Relaxed point defects in As2SeS2 (P21/c)

Each is one defect in a periodic cell, named by the atoms that it adds and removes. Nearby atoms may have rearranged, and its site needn't be the most stable one. Unless it was free, the lattice is the bulk crystal's, which may come from another functional.

One interstitial H atom (As24HS24Se12, charge +1), loosely relaxed in r2SCAN+rVV10:
61
Lattice="0 9.4585 0 1.5051 0 11.3064 13.4309 0 -0.7134" pbc="T T T"
As 12.045 3.062 -0.492
As 7.604 3.082 -0.221
As 3.143 3.095 0.01
S 13.474 7.515 0.461
S 11.398 1.227 0.709
S 8.954 7.529 0.677
S 4.482 7.524 0.894
S 6.934 1.247 0.956
S 2.449 1.262 1.202
Se 9.271 3.944 1.356
Se 4.813 3.932 1.606
Se 0.291 3.933 1.801
As 12.499 5.935 1.752
As 8.051 5.939 2.102
As 3.612 5.941 2.33
As 12.809 1.244 2.465
As 8.358 1.194 2.709
As 3.878 1.239 2.948
Se 11.577 8.711 3.223
Se 7.121 8.663 3.435
S 13.97 6.055 3.595
Se 2.684 8.691 3.72
S 11.925 2.817 3.917
S 9.448 5.96 3.872
S 5.008 5.958 4.103
S 7.543 2.779 4.181
H 13.357 5.061 4.307
S 3.03 2.817 4.413
As 8.774 7.82 5.038
As 13.154 8.067 4.953
As 10.556 1.655 5.3
As 4.369 7.818 5.28
As 6.154 1.634 5.556
As 1.698 1.627 5.788
S 11.916 6.662 6.191
S 7.418 6.659 6.423
S 9.968 3.498 6.504
S 5.49 3.487 6.728
S 2.982 6.67 6.66
Se 12.27 0.691 6.825
S 0.989 3.464 6.971
Se 7.812 0.778 7.153
Se 3.352 0.788 7.391
As 11.019 8.184 7.693
As 6.587 8.243 7.888
As 2.115 8.248 8.098
As 11.377 3.507 8.271
As 6.886 3.502 8.5
As 2.395 3.504 8.742
Se 14.615 5.512 8.763
Se 10.167 5.51 8.996
Se 5.672 5.504 9.234
S 12.469 8.212 9.412
S 8.017 8.194 9.636
S 10.481 1.926 9.692
S 5.985 1.921 9.931
S 3.5 8.22 9.888
S 1.479 1.913 10.145
As 11.811 6.369 10.609
As 7.34 6.353 10.815
As 2.885 6.344 11.023

One interstitial H atom (As24HS24Se12, charge -1), loosely relaxed in r2SCAN+rVV10:
61
Lattice="0 9.4585 0 1.5051 0 11.3064 13.4309 0 -0.7134" pbc="T T T"
As 12.183 3.286 -0.546
As 7.533 3.093 -0.268
As 3.083 3.105 0.112
S 13.527 7.751 0.389
S 11.385 1.462 0.536
S 8.752 7.448 0.543
S 6.853 1.249 0.912
S 4.515 7.496 0.965
S 2.454 1.247 1.27
Se 9.236 3.932 1.286
Se 4.823 3.918 1.656
Se 0.245 4.169 1.824
As 12.373 6.357 1.821
As 7.986 5.897 2.061
As 12.689 1.026 2.325
As 3.644 5.927 2.417
As 8.34 1.192 2.621
Se 11.169 8.695 2.721
As 3.883 1.196 3.015
Se 7.14 8.668 3.391
S 13.7 6.047 3.639
S 9.479 5.945 3.76
Se 2.685 8.65 3.81
S 12.062 2.666 3.872
S 7.56 2.775 4.128
S 5.095 5.955 4.145
S 3.027 2.787 4.443
As 8.91 7.833 4.925
As 13.234 7.839 4.933
As 10.659 1.587 5.253
As 4.485 7.85 5.291
As 6.179 1.654 5.526
As 1.727 1.618 5.872
H 14.306 7.249 5.885
S 11.617 6.768 6.168
S 9.967 3.461 6.399
S 7.583 6.663 6.378
S 5.577 3.531 6.697
S 3.284 6.682 6.773
Se 12.258 0.801 6.965
S 1.055 3.518 6.988
Se 7.818 0.778 7.125
Se 3.494 0.849 7.412
As 10.941 8.33 7.699
As 6.619 8.197 7.793
As 11.301 3.468 8.222
As 2.378 8.267 8.211
As 6.87 3.483 8.549
As 2.535 3.626 8.695
Se 10.049 5.459 8.939
Se 5.671 5.508 9.236
S 12.429 8.144 9.384
Se 1.326 5.633 9.451
S 10.338 1.91 9.627
S 7.927 8.23 9.637
S 5.878 1.94 9.945
S 3.762 8.246 9.966
S 1.709 2.082 10.183
As 11.69 6.303 10.529
As 7.338 6.36 10.809
As 2.932 6.42 11.16

One interstitial H atom (As24HS24Se12, atomic moments summing to 0.6 μB), relaxed in r2SCAN+rVV10:
61
Lattice="0 9.4585 0 1.5051 0 11.3064 13.4309 0 -0.7134" pbc="T T T"
As 12.157 3.213 -0.529
As 7.565 3.099 -0.25
As 3.132 3.1 0.059
S 13.513 7.598 0.418
S 11.373 1.387 0.6
S 8.929 7.524 0.601
S 6.897 1.258 0.935
S 4.474 7.512 0.937
S 2.458 1.259 1.235
Se 9.256 3.959 1.307
Se 4.826 3.932 1.635
Se 0.324 4.021 1.843
As 12.524 6.05 1.812
As 8.044 5.957 2.054
As 12.711 1.172 2.399
As 3.623 5.929 2.39
As 8.358 1.226 2.659
Se 11.276 8.75 2.866
As 3.88 1.201 2.988
Se 7.163 8.685 3.42
S 13.846 5.983 3.671
S 9.475 5.963 3.805
Se 2.667 8.664 3.761
S 11.966 2.767 3.909
S 5.068 5.969 4.118
S 7.549 2.802 4.15
S 3.031 2.792 4.427
As 13.008 7.741 4.803
As 8.867 7.831 4.985
As 10.552 1.633 5.255
As 4.43 7.846 5.273
As 6.183 1.649 5.538
H 14.26 7.89 5.722
As 1.707 1.624 5.833
S 11.71 6.614 6.244
S 7.529 6.665 6.404
S 9.917 3.476 6.462
S 5.543 3.511 6.712
S 3.175 6.664 6.718
Se 12.218 0.725 6.834
S 1.04 3.497 6.979
Se 7.828 0.782 7.143
Se 3.429 0.817 7.396
As 10.961 8.259 7.688
As 6.605 8.223 7.828
As 11.323 3.478 8.234
As 2.282 8.242 8.152
As 6.89 3.499 8.522
As 2.493 3.56 8.705
Se 10.12 5.485 8.991
Se 5.678 5.512 9.223
S 12.465 8.201 9.363
Se 1.303 5.576 9.457
S 7.951 8.228 9.646
S 10.399 1.919 9.657
S 5.95 1.931 9.938
S 3.672 8.248 9.931
S 1.61 2.005 10.169
As 11.802 6.353 10.545
As 7.323 6.369 10.817
As 2.957 6.402 11.088
